Relaxed structures from a DFT study of these cases:
- an O vacancy with added Cl near the interface of amorphous HfO2 on amorphous In2O3
- an O vacancy near the interface of amorphous HfO2 on amorphous In2O3

They can include metastable forms and reference structures, such as a clean host or a free molecule. Learned potentials proposed many of the starting structures, and made any amorphous part.

A periodic cell (ClHf40In52O157, charge +1), relaxed in HSE06:
250
Lattice="11 0 0 0 11 0 0 0 26.2338" pbc="T T T"
O 10.857 9.493 0.03
O 9.503 7.16 0.302
Hf 7.7 8.115 0.259
O 5.763 9.445 0.302
O 10.982 4.541 0.432
Hf 5.567 5.499 0.367
O 3.863 6.441 0.527
In 9.806 0.225 0.637
O 1.035 0.849 0.568
In 1.777 5.677 0.618
O 7.72 0.846 0.738
O 2.708 3.669 0.986
O 2.72 9.723 1.093
In 5.723 0.336 1.41
In 0.761 2.885 1.416
In 4.179 8.303 1.366
O 3.785 1.285 1.609
O 6.531 7.092 1.63
O 8.641 9.331 1.699
O 9.904 1.946 1.911
In 10.731 8.329 1.918
In 7.95 2.843 2.051
O 5.579 4.6 2.132
O 1.521 7.252 2.08
In 2.112 0.163 2.459
O 6.125 2.014 2.634
In 4.209 3.067 2.711
O 1.042 4.766 2.901
O 8.312 4.701 2.995
O 0.224 10.161 3.091
O 1.368 1.958 3.288
O 4.2 7.594 3.345
O 5.661 10.216 3.267
In 6.604 5.897 3.436
In 7.49 9.214 3.376
In 10.183 5.314 3.613
O 10.073 7.417 3.739
In 2.37 6.457 3.795
In 10.302 1.433 3.938
O 8.273 2.011 4.107
O 3.507 4.516 4.176
O 7.219 7.557 4.466
O 2.692 10.572 4.508
In 6.367 0.969 4.568
O 4.378 2.023 4.652
In 1.599 3.609 4.662
O 10.462 3.417 4.762
In 4.235 9.067 4.838
O 7.925 10.449 4.962
In 0.825 9.589 5.051
O 2.259 8.041 5.301
O 6.446 5.008 5.4
In 8.344 3.568 5.539
O 1.309 5.579 5.581
In 9.001 7.5 5.624
O 10.737 0.462 5.701
O 9.268 5.473 5.679
In 4.822 3.736 5.806
In 3.236 0.882 6.125
O 6.718 2.401 6.212
O 5.122 10.708 6.151
O 1.851 2.539 6.432
O 10.394 8.874 6.46
O 4.675 7.931 6.599
In 9.04 10.526 6.668
In 10.803 4.935 7.02
In 2.649 6.716 6.993
In 6.056 6.345 7.107
O 4.216 5.219 7.224
O 7.636 7.853 7.166
O 4.248 2.35 7.447
O 9.688 3.098 7.43
In 0.378 1.559 7.541
O 1.933 10.884 7.599
In 6.038 1.357 7.836
In 5.775 9.337 7.822
O 7.453 10.759 8.059
O 1.605 4.998 8.151
O 10.115 6.41 8.339
O 10.187 0.066 8.398
In 2.989 3.581 8.53
O 7.307 5.14 8.579
O 1.71 7.655 8.573
In 0.421 9.244 8.595
O 4.769 10.94 8.966
In 8.308 7.143 9.061
O 5.974 7.66 9.061
In 8.757 3.488 9.33
O 1.575 2.116 9.382
In 2.727 0.288 9.575
O 6.662 2.368 9.564
In 0.729 6.034 9.735
O 9.603 8.833 9.69
O 10.51 4.309 9.988
In 8.695 10.79 9.983
In 6.071 4.452 10.132
O 4.088 4.106 10.174
O 1.459 9.907 10.427
O 9.351 1.792 10.609
In 5.678 0.807 10.788
O 6.756 10.015 10.827
In 0.433 2.863 11.109
In 5.722 7.949 11.085
O 7.929 7.262 11.155
O 3.712 0.95 11.331
O 7.857 4.256 11.269
O 3.624 7.383 11.297
O 1.673 4.772 11.517
O 0.471 7.16 11.474
O 5.739 5.835 11.713
In 9.692 8.243 11.795
In 3.662 5.326 11.911
In 2.052 8.555 11.877
O 9.088 10.258 12.049
In 8.339 2.601 12.382
O 6.763 1.235 12.477
In 7.652 5.827 12.746
O 1.113 1.686 12.786
O 10.258 3.675 12.849
In 3.187 2.017 13.004
In 0.227 5.51 12.965
O 4.43 3.601 13.142
O 5.871 8.686 13.066
In 7.183 10.295 13.14
O 9.462 6.797 13.395
O 0.29 9.051 13.392
O 3.188 8.909 13.639
In 10.262 10.84 13.623
O 9.298 1.633 14.008
O 3.924 5.978 14.121
O 7.258 3.687 14.16
O 1.516 4.075 14.267
O 6.467 6.235 14.492
Hf 4.752 7.849 14.517
Hf 0.207 2.654 14.561
O 8.795 9.472 14.611
O 3.67 0.838 14.658
Hf 5.348 4.391 14.773
O 0.733 6.486 14.762
In 2.181 10.264 14.788
O 0.549 0.505 15.143
O 6.915 0.476 15.12
Hf 10.459 8.027 15.16
Hf 2.371 5.525 15.55
Hf 8.018 2.314 15.572
O 9.739 3.654 15.659
O 6.328 8.506 15.698
O 3.586 3.882 15.948
O 1.2 8.79 15.88
Hf 5.026 0.949 16.21
O 5.946 2.756 16.213
O 9.152 6.544 16.208
O 3.284 7.166 16.343
Cl 4.061 9.636 16.44
Hf 7.158 6.898 16.472
Hf 8.042 10.154 16.467
O 9.165 0.879 16.559
O 0.942 2.422 16.571
O 5.727 5.418 16.683
O 9.956 9.34 16.873
Hf 9.415 4.768 17.274
Hf 0.116 0.772 17.41
O 1.627 5.046 17.359
O 8.04 3.303 17.451
O 6.292 10.909 17.477
O 3.661 1.242 17.631
Hf 2.14 8.31 17.604
Hf 2.552 3.168 17.663
O 7.736 8.43 17.768
Hf 6.256 4.081 18.021
O 1.438 10.341 17.981
O 0.419 7.391 18.152
O 7.648 5.677 18.263
O 4.407 3.512 18.56
O 10.552 4.417 18.816
Hf 9.802 8.661 18.827
O 8.452 10.415 18.804
O 1.496 1.706 18.935
O 10.095 1.525 19.055
Hf 6.522 9.748 19.114
O 2.941 6.545 19.317
O 3.135 9.105 19.27
Hf 2.889 0.174 19.39
Hf 1.089 5.801 19.422
O 5.788 7.91 19.406
O 2.13 3.941 19.646
O 8.987 7.25 19.945
O 4.949 10.784 19.901
O 6.13 4.49 20.093
Hf 0.223 2.908 20.151
Hf 7.106 6.441 20.259
O 10.432 9.885 20.283
Hf 8.931 0.59 20.449
Hf 4.098 3.627 20.544
Hf 3.958 7.684 20.504
O 7.198 1.799 20.623
O 0.46 7.402 20.69
O 3.624 1.698 20.817
O 7.173 10.231 21.049
O 0.245 4.883 21.199
O 1.882 10.758 21.219
O 9.584 2.454 21.35
O 8.408 5.142 21.293
O 5.419 6.668 21.492
Hf 5.631 0.766 21.57
Hf 7.427 3.501 21.849
Hf 0.803 9.094 21.751
O 3.202 4.745 21.937
Hf 9.865 6.528 21.885
O 1.081 2.461 21.999
O 7.76 7.569 22.049
O 2.738 8.066 22.044
O 5.366 2.84 22.147
O 9.302 0.105 22.397
O 9.977 8.504 22.67
O 4.239 10.918 22.737
Hf 2.471 1.066 22.818
Hf 8.02 9.547 22.912
Hf 1.311 4.429 23.02
O 6.415 4.805 23.174
O 0.654 6.441 23.192
Hf 10.219 1.765 23.299
Hf 6.401 6.824 23.4
O 6.759 0.319 23.511
O 8.198 2.769 23.518
Hf 4.403 4.414 23.629
O 6.119 8.854 23.636
O 0.814 0.582 23.832
O 2.99 2.831 23.796
O 1.109 9.018 23.845
O 9.25 6.242 23.943
O 10.759 3.63 24.011
O 4.499 6.457 23.956
Hf 2.564 7.305 24.022
O 2.493 5.211 24.484
Hf 4.992 10.3 24.558
Hf 10.442 7.856 24.723
O 8.541 8.986 24.817
O 3.136 0.467 24.869
O 3.464 8.935 24.923
O 9.352 1.105 25.026
Hf 7.43 1.76 25.117
In 9.421 4.699 25.34
O 6.847 6.567 25.405
O 4.989 3.895 25.506
Hf 1.734 10.155 25.536
O 5.487 1.113 25.6
O 1.229 7.297 25.616
In 3.569 2.258 25.887
O 7.867 3.562 26.196

A periodic cell (ClHf40In52O157, charge +1), relaxed in HSE06:
250
Lattice="11 0 0 0 11 0 0 0 26.2338" pbc="T T T"
O 10.869 9.516 0.051
Hf 5.502 5.564 0.345
O 9.499 7.193 0.321
Hf 7.7 8.161 0.266
O 5.796 9.498 0.288
O 10.979 4.554 0.421
In 9.816 0.254 0.649
O 1.048 0.866 0.588
O 3.813 6.517 0.569
O 7.729 0.872 0.745
In 1.744 5.711 0.702
O 2.708 3.701 1.006
O 2.759 9.728 1.136
In 5.73 0.385 1.407
In 0.758 2.908 1.425
In 4.274 8.352 1.447
O 3.785 1.317 1.612
O 6.459 7.209 1.659
O 8.649 9.36 1.707
O 9.902 1.979 1.921
In 10.706 8.365 1.953
In 7.95 2.891 2.051
O 5.572 4.666 2.109
O 1.478 7.28 2.149
In 2.125 0.186 2.482
O 6.122 2.064 2.637
In 4.207 3.122 2.692
O 1.007 4.77 2.886
O 8.283 4.747 3.03
O 0.231 10.181 3.1
O 5.645 10.229 3.23
O 1.354 1.977 3.303
In 6.56 5.962 3.444
O 4.211 7.621 3.417
In 7.477 9.233 3.369
In 10.172 5.353 3.634
In 2.38 6.505 3.837
O 10.034 7.447 3.769
In 10.29 1.484 3.954
O 8.267 2.065 4.108
O 3.494 4.576 4.156
O 7.202 7.604 4.505
O 2.689 10.587 4.517
In 6.343 1.001 4.561
O 4.326 2.086 4.621
In 1.61 3.632 4.65
O 10.466 3.466 4.809
In 4.26 9.116 4.901
O 7.947 10.508 4.897
In 0.825 9.608 5.057
O 6.408 5.07 5.403
O 2.258 8.073 5.36
In 8.284 3.628 5.513
O 1.301 5.601 5.573
O 10.746 0.484 5.692
O 9.233 5.494 5.705
In 8.971 7.519 5.664
In 4.8 3.772 5.792
In 3.228 0.915 6.114
O 5.13 10.814 6.107
O 6.673 2.467 6.187
O 1.829 2.564 6.442
O 10.38 8.892 6.462
O 4.711 8.027 6.643
In 9.043 10.569 6.618
In 10.8 4.871 6.976
In 2.625 6.735 7.02
In 6.001 6.368 7.138
O 4.171 5.245 7.202
O 7.621 7.839 7.265
O 4.234 2.382 7.433
O 9.682 3.054 7.446
In 0.362 1.549 7.546
O 1.906 10.892 7.589
In 6.007 1.352 7.786
O 7.456 10.813 7.932
In 5.853 9.316 7.996
O 1.575 4.985 8.144
O 10.191 6.416 8.261
O 10.179 0.034 8.396
In 2.952 3.568 8.511
O 7.33 5.084 8.59
In 0.411 9.211 8.578
O 1.758 7.656 8.65
O 4.694 10.944 8.904
In 8.399 7.021 9.038
O 5.734 7.481 9.046
In 8.724 3.382 9.336
O 1.541 2.117 9.398
In 2.683 0.284 9.564
O 6.653 2.287 9.559
In 0.71 6 9.732
O 9.637 8.771 9.703
In 8.695 10.718 9.95
O 10.422 4.325 10.01
O 4.058 4.123 10.14
In 6.052 4.381 10.107
O 6.762 9.83 10.296
O 1.405 9.917 10.439
O 9.369 1.71 10.648
In 5.679 0.579 10.74
In 5.837 7.864 11.024
In 0.383 2.877 11.113
O 7.962 7.16 11.093
O 3.717 0.856 11.317
O 7.807 4.1 11.285
O 1.649 4.721 11.501
O 0.476 7.122 11.466
O 5.734 5.791 11.683
In 9.678 8.215 11.804
O 3.627 7.376 11.939
In 1.932 8.608 11.935
In 3.655 5.197 11.95
O 8.988 10.203 12.09
O 6.761 0.949 12.409
In 8.25 2.422 12.404
In 7.734 5.699 12.651
O 1.054 1.583 12.768
O 5.762 8.855 12.809
O 10.233 3.648 12.865
In 3.203 1.874 13.002
In 0.229 5.494 12.981
O 4.415 3.485 13.102
O 0.16 9.024 13.324
In 10.508 10.971 13.322
O 9.466 6.756 13.367
In 7.221 10.188 13.424
O 3.018 9.271 13.628
O 9.314 1.54 14.026
Hf 4.386 7.847 14.048
O 7.156 3.259 14.107
O 3.972 5.819 14.123
O 1.501 4.051 14.25
O 6.788 5.762 14.465
Hf 0.147 2.676 14.593
O 3.734 0.908 14.775
Hf 5.384 4.247 14.756
O 0.731 6.474 14.787
O 8.705 9.322 14.766
In 2.238 10.457 15.065
O 6.948 0.399 15.233
O 0.52 0.573 15.155
Hf 10.387 8.01 15.175
O 5.94 8.129 15.19
Hf 2.396 5.466 15.537
Hf 8.04 2.279 15.64
O 9.69 3.674 15.667
O 1.125 8.893 15.833
O 3.576 3.794 15.948
O 3.171 7.26 16.096
O 9.103 6.573 16.201
Hf 7.003 6.896 16.245
O 5.973 2.764 16.287
Hf 5.086 0.964 16.356
O 9.256 0.905 16.645
O 0.939 2.505 16.603
O 5.645 5.414 16.634
Cl 4.254 9.62 16.627
Hf 8.171 10.181 16.603
O 9.909 9.128 17.014
Hf 9.355 4.849 17.291
O 1.788 5.092 17.417
O 7.195 8.576 17.428
Hf 0.156 0.873 17.46
O 8.034 3.345 17.489
Hf 2.161 8.365 17.46
O 6.448 0.166 17.655
O 3.649 1.247 17.7
Hf 2.591 3.16 17.692
O 1.46 10.373 17.907
Hf 6.25 4.146 18.021
O 0.58 7.361 18.14
O 7.592 5.744 18.237
O 4.423 3.538 18.575
O 10.59 4.478 18.774
O 8.536 10.211 18.87
O 1.476 1.688 18.978
Hf 10.101 8.649 19.023
O 10.063 1.56 19.076
Hf 6.521 9.733 19.091
O 3.007 9.021 19.291
Hf 2.883 0.13 19.419
Hf 1.195 5.795 19.419
O 3.103 6.356 19.549
O 5.786 7.916 19.489
O 2.127 3.899 19.673
O 8.932 7.354 19.877
O 4.902 10.686 19.935
O 6.141 4.521 20.112
Hf 0.205 2.948 20.158
Hf 7.095 6.466 20.267
O 10.565 10.016 20.387
Hf 8.919 0.588 20.459
O 7.199 1.81 20.632
Hf 4.112 3.664 20.554
O 0.397 7.513 20.615
Hf 3.987 7.708 20.57
O 3.674 1.704 20.792
O 7.17 10.253 21.046
O 0.269 4.942 21.184
O 8.434 5.178 21.284
O 1.96 10.757 21.27
O 9.576 2.487 21.36
Hf 5.618 0.776 21.549
O 5.439 6.673 21.571
Hf 7.445 3.521 21.846
Hf 0.869 9.122 21.837
Hf 9.865 6.573 21.9
O 1.088 2.49 21.998
O 3.206 4.734 21.975
O 7.793 7.589 22.059
O 2.739 8.061 22.111
O 5.377 2.866 22.152
O 9.269 0.149 22.405
O 9.996 8.548 22.693
Hf 2.483 1.1 22.843
O 4.255 10.96 22.763
Hf 8.011 9.579 22.923
Hf 1.318 4.468 23.018
O 6.452 4.809 23.203
O 0.654 6.487 23.174
Hf 10.225 1.792 23.299
Hf 6.452 6.826 23.433
O 6.768 0.324 23.529
O 8.205 2.784 23.521
Hf 4.425 4.425 23.639
O 6.126 8.857 23.647
O 0.815 0.591 23.808
O 3.006 2.846 23.828
O 9.244 6.274 23.946
O 1.13 9.03 23.91
O 10.759 3.662 23.998
O 4.554 6.45 24.061
Hf 2.592 7.311 24.093
O 2.498 5.232 24.48
Hf 5.01 10.324 24.572
Hf 10.445 7.889 24.752
O 8.544 9.015 24.83
O 3.135 0.48 24.891
O 9.372 1.126 25.033
O 3.489 8.953 24.951
Hf 7.444 1.776 25.12
In 9.42 4.716 25.333
O 4.979 3.925 25.532
O 6.878 6.577 25.453
O 5.491 1.153 25.599
O 1.217 7.287 25.644
Hf 1.768 10.162 25.594
In 3.567 2.283 25.899
O 7.89 3.566 26.196

A periodic cell (Hf40In52O158), relaxed in r2SCAN:
250
Lattice="11 0 0 0 11 0 0 0 26.2338" pbc="T T T"
O 5.905 9.451 0.145
Hf 7.704 8.149 0.232
O 9.532 7.136 0.272
O 0.115 4.562 0.365
Hf 5.631 5.466 0.351
O 3.968 6.476 0.514
In 9.843 0.264 0.645
O 1.06 0.788 0.59
In 1.888 5.734 0.601
O 7.729 0.892 0.716
O 2.777 3.694 0.976
O 2.865 9.633 1.109
In 5.747 0.306 1.377
In 0.813 2.921 1.453
O 3.8 1.261 1.573
O 6.511 7.133 1.601
In 4.43 8.289 1.562
O 8.663 9.34 1.652
O 9.905 2.028 1.889
In 10.731 8.319 1.949
In 7.912 2.902 2.096
O 5.626 4.529 2.094
O 1.551 7.257 2.083
In 2.155 0.123 2.465
O 6.126 1.925 2.667
In 4.212 3.023 2.731
O 1.031 4.745 2.898
O 8.265 4.814 2.911
O 5.497 9.869 2.973
O 0.219 10.17 3.043
O 1.399 1.939 3.286
In 7.475 9.187 3.338
In 6.452 5.923 3.487
O 4.321 7.32 3.47
In 10.146 5.313 3.622
In 2.36 6.402 3.817
O 10.081 7.44 3.766
In 10.285 1.452 3.922
O 8.254 2.087 4.13
O 3.523 4.458 4.186
O 7.188 7.566 4.487
O 2.704 10.521 4.479
In 6.374 1.003 4.646
O 4.388 1.963 4.671
In 1.598 3.581 4.683
O 10.46 3.425 4.774
In 4.237 8.968 4.867
O 7.879 10.489 4.881
In 0.805 9.574 5.035
O 2.252 8.023 5.291
O 6.432 4.972 5.425
In 8.322 3.579 5.63
O 1.323 5.563 5.593
O 10.714 0.459 5.676
O 9.247 5.483 5.677
In 8.97 7.511 5.655
In 4.8 3.686 5.857
In 3.232 0.814 6.137
O 5.126 10.615 6.109
O 6.708 2.384 6.304
O 1.872 2.518 6.446
O 10.373 8.887 6.476
In 8.993 10.542 6.644
O 4.619 7.852 6.674
In 10.798 4.948 7.014
In 2.653 6.713 7.033
In 6.041 6.294 7.16
O 7.58 7.876 7.183
O 4.201 5.145 7.295
O 9.673 3.109 7.439
In 0.354 1.568 7.53
O 4.222 2.27 7.501
O 1.895 10.848 7.595
In 6.026 1.341 7.95
In 5.754 9.289 7.859
O 7.428 10.736 8.086
O 1.586 5.003 8.172
O 10.099 6.462 8.303
O 10.145 0.089 8.383
In 0.384 9.251 8.546
In 2.986 3.578 8.556
O 7.311 5.117 8.606
O 1.733 7.685 8.64
O 4.743 10.88 9.038
In 8.285 7.166 9.088
O 5.989 7.618 9.142
In 8.733 3.499 9.335
O 1.532 2.133 9.389
In 2.69 0.3 9.573
O 6.63 2.342 9.688
In 0.698 6.067 9.727
O 9.585 8.832 9.702
O 10.453 4.387 10.039
In 8.682 10.802 9.969
O 4.054 4.12 10.236
In 6.042 4.458 10.172
O 1.315 9.996 10.439
O 9.368 1.813 10.626
In 5.619 0.772 10.902
O 6.756 9.996 10.912
In 0.385 2.884 11.09
O 7.942 7.298 11.222
In 5.727 7.986 11.178
O 7.849 4.236 11.293
O 3.629 7.421 11.349
O 3.626 0.975 11.371
O 0.461 7.142 11.497
O 1.676 4.731 11.581
O 5.76 5.864 11.773
In 9.705 8.285 11.818
In 2.003 8.595 11.772
In 3.667 5.372 11.964
O 9.132 10.332 12.038
In 8.312 2.554 12.389
O 6.72 1.204 12.609
In 7.727 5.798 12.715
O 0.981 1.626 12.796
O 10.227 3.683 12.887
In 3.085 2.116 12.997
In 0.226 5.516 12.985
O 4.412 3.644 13.168
O 5.793 8.782 13.199
In 7.263 10.264 13.167
O 0.188 9.023 13.375
In 10.552 10.998 13.371
O 9.477 6.798 13.472
O 2.984 9.036 13.545
O 9.274 1.577 14.027
O 7.205 3.614 14.15
O 3.945 6.045 14.175
O 1.52 4.056 14.293
Hf 0.127 2.693 14.618
O 6.671 5.934 14.583
Hf 4.439 8.109 14.569
O 8.793 9.475 14.615
O 3.645 1.052 14.676
Hf 5.313 4.269 14.848
O 0.714 6.491 14.851
In 2.342 10.437 14.929
Hf 10.429 8.062 15.112
O 0.578 0.582 15.204
O 6.35 7.21 15.195
O 6.924 0.413 15.329
Hf 7.941 2.305 15.55
Hf 2.397 5.548 15.524
O 9.661 3.72 15.606
O 4.343 9.74 15.808
O 1.204 8.951 15.865
O 3.564 3.892 15.973
O 5.877 2.648 16.204
Hf 4.969 0.637 16.29
O 3.287 7.288 16.27
Hf 8.275 10.254 16.43
O 8.946 6.55 16.451
O 9.301 0.986 16.573
O 0.867 2.577 16.645
O 5.739 5.308 16.82
O 9.867 9.084 16.883
O 6.906 8.916 17.049
Hf 7.044 6.936 17.122
Hf 9.362 4.745 17.281
Hf 0.151 0.862 17.432
O 8.042 3.191 17.433
O 1.756 5.122 17.395
O 3.324 1.032 17.468
Hf 2.127 8.309 17.533
Hf 2.565 3.181 17.642
O 5.948 0.162 18.008
Hf 6.251 3.888 18.043
O 0.422 7.332 18.073
O 1.053 10.194 18.268
O 4.428 3.224 18.544
O 7.681 5.426 18.46
O 3.387 9.303 18.736
O 8.515 10.372 18.658
O 10.597 4.462 18.792
Hf 10.047 8.724 18.909
O 10.078 1.587 19.043
O 1.492 1.721 18.993
O 5.8 7.587 18.953
Hf 6.586 9.601 19.027
O 8.301 7.799 19.246
Hf 2.822 0.156 19.336
O 2.821 6.904 19.262
Hf 1.151 5.834 19.368
O 2.208 3.98 19.615
Hf 0.219 2.961 20.144
O 6.025 4.449 20.135
Hf 7.078 6.443 20.291
Hf 8.934 0.593 20.41
Hf 4.069 8.045 20.363
O 4.964 9.972 20.417
O 10.369 9.979 20.449
Hf 4.155 3.489 20.53
O 0.056 7.467 20.534
O 3.88 1.475 20.598
O 7.16 1.775 20.598
O 7.341 10.212 20.968
O 8.52 5.139 21.143
O 0.329 4.91 21.199
O 1.901 10.72 21.214
O 9.573 2.497 21.332
O 5.446 6.996 21.385
Hf 5.698 0.582 21.581
Hf 7.446 3.489 21.763
Hf 0.791 9.097 21.782
O 1.163 2.468 21.936
O 3.261 4.682 21.892
O 2.675 8.072 21.857
Hf 9.918 6.414 22.034
O 7.912 7.481 21.959
O 5.358 2.796 22.193
O 9.277 0.188 22.419
O 10.006 8.501 22.74
O 4.226 0.009 22.798
Hf 2.431 1.033 22.875
O 6.437 4.921 22.932
Hf 8.109 9.573 22.867
Hf 1.398 4.398 23.003
O 0.743 6.482 23.115
Hf 10.195 1.824 23.307
O 6.78 0.327 23.45
Hf 6.418 6.901 23.371
O 8.15 2.832 23.49
Hf 4.473 4.4 23.549
O 6.17 8.908 23.486
O 0.758 0.632 23.817
O 2.978 2.83 23.79
O 4.533 6.475 23.816
O 1.181 9.075 23.807
O 10.757 3.712 23.937
Hf 2.616 7.323 23.922
O 9.321 6.249 23.985
O 2.559 5.242 24.445
Hf 5.035 10.3 24.549
Hf 10.485 7.925 24.764
O 3.548 8.915 24.816
O 8.551 9.008 24.797
O 3.104 0.436 24.914
O 9.35 1.204 25.038
Hf 7.415 1.844 25.124
O 6.872 6.576 25.345
O 5.069 3.899 25.418
In 9.459 4.763 25.441
O 5.492 1.135 25.559
O 1.332 7.377 25.569
Hf 1.831 10.044 25.639
In 3.586 2.264 25.872
O 7.836 3.638 26.193
O 10.875 9.487 26.229

A periodic cell (ClHf40In52O157, charge +1), relaxed in r2SCAN:
250
Lattice="11 0 0 0 11 0 0 0 26.2338" pbc="T T T"
O 10.867 9.493 0.012
Hf 7.701 8.14 0.225
Hf 5.578 5.478 0.336
O 9.509 7.147 0.269
O 5.816 9.463 0.261
O 10.978 4.578 0.43
O 3.884 6.444 0.519
In 9.815 0.233 0.63
O 1.055 0.834 0.565
In 1.796 5.701 0.601
O 7.718 0.876 0.74
O 2.715 3.683 0.983
O 2.777 9.69 1.103
In 5.721 0.339 1.395
In 0.762 2.904 1.411
In 4.284 8.289 1.404
O 3.779 1.278 1.589
O 6.505 7.165 1.638
O 8.66 9.344 1.667
O 9.903 1.98 1.886
In 10.726 8.332 1.902
In 7.929 2.86 2.049
O 5.578 4.597 2.107
O 1.525 7.268 2.086
In 2.125 0.152 2.452
O 6.101 2.012 2.642
In 4.189 3.062 2.705
O 1.037 4.766 2.895
O 8.258 4.713 3.038
O 0.201 10.187 3.075
O 5.631 10.162 3.229
O 1.379 1.955 3.284
In 7.491 9.172 3.34
In 6.502 5.929 3.449
O 4.259 7.494 3.379
In 10.162 5.325 3.602
O 10.034 7.445 3.73
In 2.368 6.434 3.793
In 10.297 1.407 3.91
O 8.26 1.977 4.085
O 3.511 4.502 4.181
O 7.165 7.564 4.503
O 2.692 10.548 4.492
In 6.352 0.937 4.563
O 4.353 1.984 4.648
O 10.441 3.409 4.741
In 1.583 3.597 4.665
In 4.247 9.033 4.837
O 7.915 10.418 4.939
In 0.814 9.577 5.04
O 2.257 8.033 5.288
O 6.427 4.991 5.401
In 8.315 3.573 5.493
O 1.292 5.575 5.573
In 8.975 7.508 5.636
O 10.737 0.458 5.694
O 9.251 5.479 5.674
In 4.812 3.696 5.814
In 3.218 0.851 6.129
O 6.706 2.38 6.208
O 5.12 10.669 6.151
O 1.851 2.543 6.448
O 10.39 8.868 6.469
O 4.643 7.888 6.616
In 9.024 10.531 6.656
In 10.783 4.926 7.016
In 2.647 6.706 6.995
In 6.045 6.316 7.117
O 4.205 5.171 7.248
O 7.608 7.873 7.18
O 9.665 3.081 7.412
In 0.354 1.563 7.537
O 4.234 2.305 7.461
O 1.909 10.859 7.597
In 5.763 9.307 7.834
In 6.032 1.34 7.854
O 1.594 4.998 8.141
O 7.438 10.744 8.063
O 10.116 6.44 8.314
O 10.162 0.07 8.397
In 2.979 3.57 8.525
O 7.305 5.125 8.568
O 1.731 7.663 8.591
In 0.403 9.233 8.578
O 4.747 10.917 8.995
In 8.297 7.134 9.07
O 5.953 7.616 9.075
In 8.733 3.476 9.315
O 1.547 2.111 9.38
In 2.699 0.279 9.588
O 6.661 2.357 9.582
In 0.729 6.04 9.728
O 9.583 8.825 9.684
O 10.488 4.323 9.97
In 8.669 10.792 9.972
In 6.057 4.452 10.139
O 4.072 4.078 10.191
O 1.398 9.919 10.447
O 9.357 1.793 10.618
In 5.632 0.802 10.828
O 6.74 10.008 10.841
In 0.392 2.848 11.093
In 5.715 7.957 11.101
O 7.916 7.26 11.169
O 7.858 4.266 11.261
O 3.609 7.381 11.285
O 3.651 0.965 11.368
O 1.664 4.735 11.512
O 0.467 7.149 11.475
O 5.728 5.833 11.733
In 9.687 8.248 11.792
In 3.651 5.323 11.921
In 2.046 8.563 11.887
O 9.098 10.272 12.027
In 8.323 2.609 12.39
O 6.75 1.238 12.495
O 1.01 1.588 12.786
In 7.651 5.821 12.764
O 10.252 3.673 12.856
In 3.104 2.069 13.037
In 0.217 5.507 12.95
O 4.444 3.591 13.148
O 5.887 8.684 13.086
In 7.221 10.298 13.168
O 9.463 6.817 13.411
O 0.326 9.063 13.373
In 10.397 10.928 13.467
O 3.208 8.9 13.653
O 9.288 1.624 14.013
O 3.923 5.979 14.121
O 7.267 3.713 14.156
O 1.57 3.993 14.234
O 6.462 6.25 14.509
Hf 4.768 7.852 14.532
Hf 0.187 2.65 14.594
O 8.833 9.488 14.6
O 3.653 0.858 14.664
Hf 5.347 4.396 14.777
O 0.733 6.462 14.75
In 2.188 10.266 14.799
O 6.915 0.484 15.116
Hf 10.456 8.056 15.145
O 0.54 0.502 15.167
Hf 2.369 5.519 15.543
Hf 8.017 2.316 15.574
O 9.743 3.68 15.65
O 6.361 8.531 15.706
O 1.213 8.765 15.872
O 3.589 3.877 15.953
Hf 5.026 0.959 16.205
O 5.95 2.764 16.21
O 9.168 6.568 16.207
O 3.293 7.14 16.356
Hf 7.171 6.907 16.477
Cl 4.075 9.631 16.454
Hf 8.057 10.159 16.451
O 9.158 0.901 16.57
O 0.923 2.429 16.59
O 5.727 5.429 16.697
O 9.984 9.379 16.872
Hf 9.428 4.787 17.278
Hf 0.109 0.754 17.408
O 1.611 5.042 17.35
O 8.055 3.313 17.452
O 6.302 10.927 17.474
O 3.662 1.246 17.629
Hf 2.147 8.296 17.605
Hf 2.55 3.166 17.667
O 7.766 8.437 17.771
Hf 6.266 4.086 18.025
O 1.452 10.334 17.966
O 0.424 7.39 18.154
O 7.666 5.687 18.265
O 4.41 3.518 18.554
O 10.548 4.425 18.83
Hf 9.812 8.674 18.819
O 8.46 10.43 18.8
O 1.495 1.698 18.943
O 10.091 1.537 19.052
Hf 6.53 9.757 19.103
O 2.96 6.521 19.313
O 3.122 9.094 19.286
Hf 2.891 0.171 19.384
Hf 1.094 5.804 19.429
O 5.794 7.91 19.384
O 2.129 3.94 19.646
O 9.021 7.245 19.934
O 4.945 10.786 19.884
O 6.137 4.501 20.091
Hf 0.223 2.91 20.151
Hf 7.12 6.452 20.244
O 10.446 9.893 20.276
Hf 8.925 0.608 20.44
Hf 4.099 3.639 20.538
Hf 3.974 7.67 20.499
O 7.191 1.81 20.595
O 0.495 7.402 20.698
O 3.631 1.708 20.806
O 7.169 10.241 21.04
O 0.252 4.895 21.209
O 1.889 10.77 21.213
O 9.567 2.487 21.345
O 8.415 5.154 21.287
O 5.442 6.667 21.495
Hf 5.62 0.778 21.554
Hf 0.822 9.104 21.74
Hf 7.445 3.502 21.833
O 3.203 4.764 21.935
Hf 9.873 6.538 21.874
O 1.075 2.468 22
O 7.774 7.597 22.015
O 2.765 8.058 22.047
O 5.368 2.85 22.146
O 9.304 0.128 22.388
O 9.993 8.527 22.656
O 4.239 10.915 22.721
Hf 2.459 1.062 22.824
Hf 8.028 9.563 22.895
Hf 1.309 4.438 23.033
O 6.439 4.798 23.18
O 0.632 6.447 23.229
Hf 10.217 1.785 23.299
Hf 6.457 6.814 23.393
O 6.764 0.331 23.498
O 8.198 2.783 23.515
Hf 4.423 4.416 23.612
O 6.141 8.845 23.636
O 0.8 0.596 23.832
O 2.983 2.837 23.789
O 1.142 9.035 23.826
O 9.197 6.278 23.908
O 10.749 3.655 24.019
O 4.541 6.452 23.962
Hf 2.605 7.312 24.018
O 2.502 5.225 24.496
Hf 5.013 10.306 24.539
Hf 10.462 7.871 24.7
O 8.563 9.015 24.805
O 3.132 0.448 24.859
O 3.508 8.923 24.914
O 9.345 1.124 25.025
Hf 7.422 1.785 25.111
In 9.398 4.759 25.35
O 6.878 6.559 25.414
O 4.987 3.884 25.492
O 5.481 1.126 25.582
O 1.266 7.358 25.618
Hf 1.768 10.11 25.556
In 3.549 2.253 25.873
O 7.829 3.604 26.192
